Relaxed crystal structures

Al2O3 (Cc), relaxed in r2SCAN:
{"group": "Cc", "cell": {"a": 9.7, "b": 5.486, "c": 5.643, "beta": 122.97}, "sites": [["Al", "4a", 0, 0.0568, 0], ["Al", "4a", 0.3389, 0.0769, 0.0243], ["O", "4a", 0.129, 0.0044, 0.3716], ["O", "4a", 0.4194, 0.1419, 0.3924], ["O", "4a", 0.8525, 0.1619, 0.3739]]}

Al2O3 (P4/m), relaxed in r2SCAN:
{"group": "P4/m", "cell": {"a": 7.342, "c": 3.084}, "sites": [["Al", "2e", 0, 0.5, 0], ["Al", "4k", 0.1585, 0.776, 0.5], ["O", "1b", 0, 0, 0.5], ["O", "4k", 0.3503, 0.9258, 0.5], ["O", "4j", 0.1922, 0.6627, 0]]}

Al2O3 (P2/m), relaxed in r2SCAN:
{"group": "P2/m", "cell": {"a": 8.626, "b": 2.807, "c": 6.88, "beta": 103.53}, "sites": [["Al", "2m", 0.3767, 0, 0.2893], ["Al", "2n", 0.2861, 0.5, 0.6205], ["Al", "1e", 0.5, 0.5, 0], ["Al", "1c", 0, 0, 0.5], ["O", "2n", 0.339, 0.5, 0.1264], ["O", "2n", 0.9059, 0.5, 0.3365], ["O", "2m", 0.2342, 0, 0.4412], ["O", "2m", 0.4077, 0, 0.8011], ["O", "1h", 0.5, 0.5, 0.5]]}

Al2O3 (P61), relaxed in r2SCAN:
{"group": "P6_1", "cell": {"a": 5.523, "c": 13.659}, "sites": [["Al", "6a", 0.0207, 0.3768, 0], ["Al", "6a", 0.7009, 0.7315, 0.9679], ["O", "6a", 0.9212, 0.3458, 0.1276], ["O", "6a", 0.6967, 0.7772, 0.1035], ["O", "6a", 0.3117, 0.9856, 0.1598]]}

Al2O3 (C2/m), relaxed in r2SCAN:
{"group": "C2/m", "cell": {"a": 9.806, "b": 3.181, "c": 6.857, "beta": 92.49}, "sites": [["Al", "4i", 0.1238, 0, 0.9364], ["Al", "4i", 0.1814, 0, 0.3591], ["O", "4i", 0.0457, 0, 0.1679], ["O", "4i", 0.299, 0, 0.1355], ["O", "4i", 0.3411, 0, 0.5396]]}
